Relaxed structures from a DFT study of these cases:
- an O vacancy with added 2 F near the interface of amorphous SiO2 on amorphous InGaZnO4
- an O vacancy near the interface of amorphous SiO2 on amorphous InGaZnO4

They can include metastable forms and reference structures, such as a clean host or a free molecule. Learned potentials proposed many of the starting structures, and made any amorphous part.

A periodic cell (F2Ga20In20O149Si35Zn20), relaxed in HSE06:
246
Lattice="11 0 0 0 11 0 0 0 26.3236" pbc="T T T"
O 7.682 10.096 0.133
O 5.679 1.814 0.247
O 4.632 10.141 0.181
O 4.456 4.179 0.294
O 6.871 4.38 0.269
Zn 0.391 5.84 0.517
O 1.566 7.475 0.522
O 2.338 2.445 0.648
Zn 9.736 1.936 0.813
O 2.026 10.328 0.765
Ga 6.508 0.37 0.852
In 5.483 5.897 0.992
O 9.51 6.015 1.024
O 6.709 7.544 1.111
O 10.006 9.07 1.158
F 7.953 1.454 1.587
Zn 3.029 4.058 1.72
Ga 0.954 8.789 1.826
In 8.659 7.613 1.867
In 1.737 1.01 2.036
O 1.215 4.873 2.069
Zn 4.33 9.662 2.144
O 10.837 1.945 2.481
O 6.005 10.714 2.496
O 4.356 5.429 2.704
O 2.803 8.599 2.82
Ga 0.408 3.566 3.122
F 8.917 3.752 3.062
O 0.083 7.563 3.061
O 0.731 10.341 3.1
O 3.391 0.203 3.214
O 5.804 2.78 3.209
Zn 7.689 2.339 3.427
O 2.163 2.784 3.508
O 8.225 8.501 3.659
Ga 5.563 4.501 3.816
Zn 3.824 7.134 3.774
O 7.02 5.583 3.906
Zn 0.985 6.062 3.874
Zn 7.344 10.158 3.879
In 5.109 1.029 4.066
Ga 2.267 9.974 4.116
O 8.499 0.767 4.245
O 5.266 8.204 4.407
In 10.559 0.596 4.564
O 10.807 4.52 4.586
In 10.004 8.153 4.751
Zn 6.897 7.291 4.941
O 2.563 6.23 4.953
In 8.636 4.796 5.07
Ga 2.491 2.211 5.242
O 1.61 0.593 5.341
O 6.235 10.848 5.357
O 4.772 4.499 5.472
O 7.335 3.184 5.581
O 8.721 6.788 5.709
O 2.601 9.106 5.668
O 10.461 9.863 5.69
O 4.166 1.748 5.784
Zn 5.106 9.244 6.035
O 0.269 7.06 6.077
O 10.14 1.898 6.202
In 7.944 1.248 6.343
Ga 3.222 5.022 6.32
O 1.956 3.584 6.406
Zn 10.962 3.668 6.482
Ga 1.965 7.572 6.504
Ga 5.768 3.614 6.776
O 6.328 7.926 7.031
O 9.467 4.753 7.23
In 1.997 10.509 7.229
Ga 10.025 6.588 7.404
O 6.114 1.873 7.542
O 3.062 6.431 7.461
Ga 4.517 0.97 7.615
Zn 10.059 9.819 7.58
O 4.266 10.143 7.559
O 8.192 10.573 7.562
O 6.629 4.963 7.74
O 4.071 3.903 7.92
Ga 7.572 8.883 7.947
O 2.755 1.281 8.103
O 9.254 8.102 8.168
O 1.633 8.648 8.176
Zn 10.36 1.646 8.312
O 8.5 2.239 8.389
Ga 2.429 3.045 8.425
O 0.323 10.992 8.421
Zn 5.768 6.659 8.472
Ga 8.039 4.059 8.554
O 0.564 3.248 8.729
O 0.397 6.148 8.72
Ga 6.83 1.497 9.351
In 2.309 6.978 9.398
O 4.37 7.659 9.538
O 5.05 0.728 9.626
Ga 10.815 4.699 9.646
O 6.872 9.102 9.647
In 4.767 9.639 9.71
Zn 4.866 4.091 9.816
O 6.665 3.301 9.909
O 8.982 4.903 9.912
Zn 0.947 9.653 9.982
O 3.124 3.017 10.232
O 6.31 6.135 10.465
O 3.51 5.562 10.57
O 2.877 10.146 10.745
O 7.672 0.735 10.799
O 10.328 10.362 10.84
In 8.362 9.73 10.924
In 3.169 1.139 11.019
O 1.404 8 11.09
Ga 7.961 5.828 11.217
O 0.554 4.973 11.316
Ga 4.788 6.739 11.335
O 9.781 2.501 11.439
Zn 2.391 4.283 11.521
O 9.008 7.255 11.685
In 7.747 2.648 11.788
Ga 10.609 0.9 11.857
O 1.303 1.596 12.003
O 4.757 8.486 12.091
O 5.733 2.49 12.343
In 0.15 6.901 12.351
Zn 10.578 3.833 12.612
O 7.628 4.617 12.569
In 2.712 8.911 12.741
O 7.586 9.486 12.824
O 3.625 1.142 13.084
O 4.588 5.705 13.082
O 9.947 0.032 13.409
O 2.211 6.853 13.384
Si 5.141 1.543 13.545
O 2.478 4.167 13.459
Zn 8.527 7.894 13.533
Ga 5.766 9.194 13.55
O 5.94 0.13 13.674
O 10.265 5.486 13.655
O 10.421 8.375 13.7
Zn 7.922 0.193 13.77
O 1.384 10.12 13.764
In 5.998 4.23 13.892
Si 3.139 5.619 13.901
In 1.925 2.067 14.013
O 8.242 2.081 13.998
O 10.872 2.678 14.149
Si 10.849 9.866 14.15
O 6.699 7.788 14.438
O 4.097 9.209 14.537
O 5.156 2.553 14.776
Si 9.477 2.53 14.971
Si 9.776 5.427 15.193
O 8.688 6.628 15.428
O 9.086 4.006 15.523
O 6.373 5.324 15.52
O 3.432 5.646 15.489
Si 7.043 6.737 15.643
O 10.355 10.012 15.704
O 2.084 1.966 15.986
O 0.056 5.616 16.14
Si 4.073 9.679 16.101
O 9.722 1.529 16.212
O 5.385 10.598 16.295
O 2.752 10.483 16.535
O 7.895 10.761 16.509
Si 9.504 10.993 16.662
Si 3.616 5.125 17.016
O 4.397 3.735 17.056
O 6.697 7.391 17.076
O 4.263 8.448 17.113
Si 2.466 0.967 17.158
Si 6.506 0.186 17.272
O 6.313 1.784 17.407
O 2.124 4.968 17.644
Si 0.59 5.465 17.64
Si 4.955 2.52 17.931
Si 5.302 7.493 17.893
O 3.787 1.408 18.001
O 4.494 6.105 17.966
O 9.94 10.733 18.183
O 1.285 0.885 18.26
O 0.502 6.95 18.283
O 10.645 4.467 18.501
O 6.426 10.547 18.757
Si 10.928 0.661 19.072
O 10.091 2.022 19.317
O 5.752 8.085 19.344
O 5.323 3.076 19.409
O 2.529 8.064 19.589
Si 1.089 7.335 19.719
Si 10.377 3.527 19.784
Si 5.811 9.616 19.918
O 4.261 9.923 20.297
O 3.113 4.015 20.493
O 0.1 8.346 20.494
O 0.245 10.974 20.489
O 1.286 5.983 20.567
O 0.668 3.454 20.742
Si 4.695 3.817 20.675
O 9.171 4.093 20.72
Si 3.27 8.777 20.843
O 5.283 5.316 20.859
Si 1.752 4.557 21.133
Si 0.553 9.653 21.347
O 6.611 9.851 21.293
O 4.01 7.608 21.698
O 2.124 9.505 21.72
O 4.955 2.937 22.002
Si 4.981 6.369 22.046
Si 8.798 3.877 22.275
O 7.546 2.886 22.371
O 6.417 6.935 22.451
O 1.859 4.743 22.727
O 10.754 9.699 22.729
O 8.828 7.878 22.783
Si 6.689 10.36 22.843
Si 6.124 2.444 22.994
O 8.417 5.272 23.033
O 6.067 0.841 23.073
O 10.041 3.307 23.131
O 8.286 10.468 23.137
O 4.331 5.523 23.284
Si 7.779 6.754 23.252
Si 9.357 9.292 23.38
Si 2.941 4.955 23.892
O 5.99 9.343 23.86
O 5.946 3.196 24.422
O 3.058 3.481 24.587
Si 10.548 3.434 24.662
O 0.757 2.389 24.878
O 2.424 6.144 24.88
O 7.5 6.79 24.857
O 2.785 8.963 25.013
O 9.556 9.07 24.962
O 2.91 0.759 25.051
O 10.801 4.979 25.12
Si 2.299 2.257 25.347
O 9.288 3.099 25.668
In 8.602 5.157 25.748
Si 2.779 7.485 25.729
In 6.167 8.54 25.676
Si 3.102 10.339 25.847
Si 5.729 3.31 26.031
O 10.127 0.364 26.231
O 4.323 7.315 26.245
Si 9.375 9.997 26.277

A periodic cell (F2Ga20In20O149Si35Zn20), relaxed in HSE06:
246
Lattice="11 0 0 0 11 0 0 0 26.3236" pbc="T T T"
O 6.909 4.516 0.013
O 6.617 1.826 0.144
O 7.669 9.911 0.094
O 4.808 10.295 0.072
O 4.656 3.777 0.52
O 1.59 7.508 0.519
Zn 0.451 5.85 0.552
O 2.192 2.52 0.735
Ga 6.388 0.125 0.791
O 2.167 10.441 0.839
In 5.456 5.791 0.935
O 9.553 6.09 0.973
O 6.718 7.439 1.085
O 10.056 9.12 1.118
F 8.28 0.94 1.774
In 8.68 7.67 1.856
Ga 0.976 8.777 1.882
Zn 3.058 3.886 1.965
In 1.918 1.023 2.211
O 1.101 4.797 2.182
F 9.094 3.506 2.29
O 6.034 10.726 2.521
O 4.383 5.373 2.689
Zn 4.605 9.379 2.731
Ga 10.839 3.674 2.928
O 2.744 8.465 2.857
O 0.264 1.948 3.135
O 10.982 7.541 3.067
O 0.769 10.275 3.134
Zn 7.863 2.229 3.213
O 6.036 2.791 3.202
O 3.509 10.962 3.366
O 3.034 2.561 3.455
O 8.196 8.579 3.646
Zn 3.716 6.972 3.748
Ga 5.619 4.472 3.828
O 7.06 5.596 3.913
Zn 0.839 6.002 3.911
Zn 7.43 10.315 3.902
In 5.058 1.165 4.057
Ga 2.251 9.854 4.163
O 5.165 8.194 4.277
O 8.558 0.862 4.39
O 10.438 4.549 4.525
In 10.652 0.656 4.689
Zn 6.872 7.392 4.839
In 9.97 8.205 4.775
O 2.452 6.167 4.945
Ga 2.596 2.23 5.221
O 6.151 10.856 5.299
O 1.728 0.611 5.4
In 8.455 4.925 5.355
O 4.782 4.581 5.468
O 7.273 3.234 5.696
O 2.647 9.05 5.727
O 10.58 9.865 5.739
O 8.622 6.95 5.797
O 4.279 1.88 5.911
Zn 5.058 9.299 5.998
O 0.212 7.045 6.093
O 10.159 1.92 6.337
O 1.904 3.597 6.284
Ga 3.18 5.015 6.298
In 7.963 1.341 6.42
Zn 10.918 3.706 6.418
Ga 1.906 7.564 6.539
Ga 5.676 3.578 6.795
O 6.257 7.974 6.98
O 9.459 4.822 7.296
In 2.002 10.518 7.262
O 3.006 6.41 7.461
Ga 10.015 6.66 7.49
O 8.191 10.568 7.482
O 6.13 1.859 7.649
Zn 10.05 9.866 7.613
O 4.25 10.164 7.59
Ga 4.518 0.981 7.66
O 6.582 4.961 7.761
O 4.015 3.924 7.919
Ga 7.535 8.904 7.899
O 2.755 1.296 8.161
O 9.224 8.158 8.238
O 1.597 8.651 8.19
Zn 10.381 1.69 8.373
Zn 5.728 6.675 8.431
O 0.329 0.013 8.469
O 8.503 2.267 8.47
Ga 2.416 3.053 8.471
Ga 7.972 4.063 8.631
O 0.578 3.303 8.74
O 0.368 6.201 8.779
Ga 6.797 1.506 9.433
In 2.3 6.993 9.413
O 4.359 7.659 9.521
O 6.852 9.142 9.61
O 5.02 0.729 9.708
Ga 10.792 4.724 9.663
In 4.752 9.638 9.733
Zn 4.845 4.122 9.841
O 6.634 3.323 9.961
O 8.962 4.916 9.95
Zn 0.926 9.664 10.001
O 3.129 3.034 10.263
O 6.304 6.157 10.471
O 3.498 5.578 10.581
O 2.854 10.14 10.76
O 7.666 0.736 10.85
In 8.346 9.705 10.916
O 10.304 10.358 10.862
In 3.163 1.138 11.02
O 1.391 8.009 11.103
Ga 7.942 5.848 11.246
O 0.545 4.986 11.329
Ga 4.783 6.748 11.339
O 9.779 2.509 11.451
Zn 2.379 4.296 11.537
O 8.992 7.282 11.691
In 7.754 2.663 11.835
Ga 10.594 0.899 11.866
O 1.291 1.595 12.003
O 4.753 8.499 12.075
O 5.734 2.5 12.37
In 0.138 6.913 12.359
Zn 10.586 3.838 12.623
O 7.61 4.637 12.596
In 2.7 8.923 12.736
O 7.574 9.488 12.825
O 3.619 1.141 13.086
O 4.573 5.715 13.086
O 9.937 0.041 13.428
O 2.197 6.864 13.387
O 2.466 4.176 13.471
Zn 8.519 7.908 13.549
Ga 5.759 9.198 13.544
Si 5.13 1.543 13.557
O 5.934 0.133 13.684
O 10.246 5.495 13.654
O 10.414 8.384 13.712
Zn 7.916 0.198 13.771
O 1.377 10.135 13.764
In 5.968 4.231 13.902
Si 3.124 5.63 13.904
In 1.918 2.061 14.013
O 8.239 2.092 14.017
O 10.869 2.686 14.159
Si 10.847 9.875 14.158
O 6.677 7.78 14.43
O 4.086 9.207 14.521
O 5.129 2.549 14.79
Si 9.478 2.541 14.985
Si 9.768 5.443 15.195
O 8.671 6.636 15.426
O 9.097 4.018 15.542
O 6.363 5.318 15.529
O 3.421 5.664 15.491
Si 7.025 6.736 15.638
O 10.372 10.019 15.716
O 2.069 1.964 15.987
O 0.051 5.666 16.13
Si 4.064 9.668 16.088
O 9.723 1.536 16.222
O 5.386 10.57 16.289
O 2.751 10.482 16.52
O 7.9 10.758 16.476
Si 9.506 10.997 16.659
O 4.379 3.732 17.03
Si 3.601 5.123 17.01
O 6.679 7.393 17.068
O 4.238 8.43 17.092
Si 6.512 0.176 17.247
Si 2.464 0.962 17.151
O 6.311 1.775 17.367
O 2.107 4.957 17.631
Si 0.586 5.494 17.629
Si 4.957 2.518 17.892
Si 5.28 7.488 17.882
O 3.791 1.404 17.983
O 4.478 6.097 17.967
O 9.925 10.737 18.185
O 1.29 0.864 18.258
O 0.543 6.976 18.281
O 10.608 4.514 18.474
O 6.458 10.543 18.735
Si 10.924 0.667 19.061
O 10.102 2.04 19.274
O 5.736 8.086 19.326
O 5.348 3.091 19.357
O 2.571 8.128 19.571
Si 10.351 3.551 19.741
Si 1.153 7.36 19.709
Si 5.852 9.613 19.901
O 4.322 9.96 20.321
O 3.101 3.911 20.462
O 1.402 6.004 20.539
O 0.155 8.348 20.503
O 0.227 10.988 20.486
Si 4.692 3.801 20.626
O 0.639 3.511 20.698
O 9.113 4.071 20.665
O 5.198 5.328 20.812
Si 3.304 8.826 20.841
Si 1.778 4.548 21.098
Si 0.58 9.676 21.34
O 6.701 9.81 21.252
O 4.007 7.639 21.701
O 2.156 9.569 21.703
O 5.022 2.927 21.936
Si 4.965 6.379 22.012
Si 8.832 3.894 22.246
O 6.435 6.916 22.332
O 7.606 2.885 22.477
O 1.902 4.721 22.695
O 8.852 7.899 22.654
O 10.79 9.709 22.727
Si 6.725 10.312 22.807
O 6.098 0.796 22.987
Si 6.14 2.399 22.957
O 10.17 3.416 23.009
O 8.456 5.308 22.975
Si 7.797 6.787 23.131
O 8.309 10.444 23.167
O 4.351 5.548 23.281
Si 9.392 9.265 23.35
O 6.003 9.29 23.798
Si 2.921 5.061 23.887
O 5.795 3.054 24.398
Si 10.612 3.507 24.566
O 2.397 6.351 24.732
O 7.525 6.864 24.737
O 0.772 2.423 24.833
O 2.994 3.701 24.778
O 9.591 8.936 24.918
O 10.901 5.014 25.122
O 2.88 9.093 25.097
O 3.013 0.929 25.151
Si 2.275 2.38 25.44
O 9.207 3.256 25.381
In 8.692 5.319 25.635
In 6.189 8.438 25.609
Si 2.793 7.58 25.714
O 9.907 0.371 25.949
Si 3.217 10.48 25.92
Si 5.927 3.236 25.997
O 4.334 7.263 26.209
Si 9.363 9.922 26.192
Zn 8.711 1.734 26.311
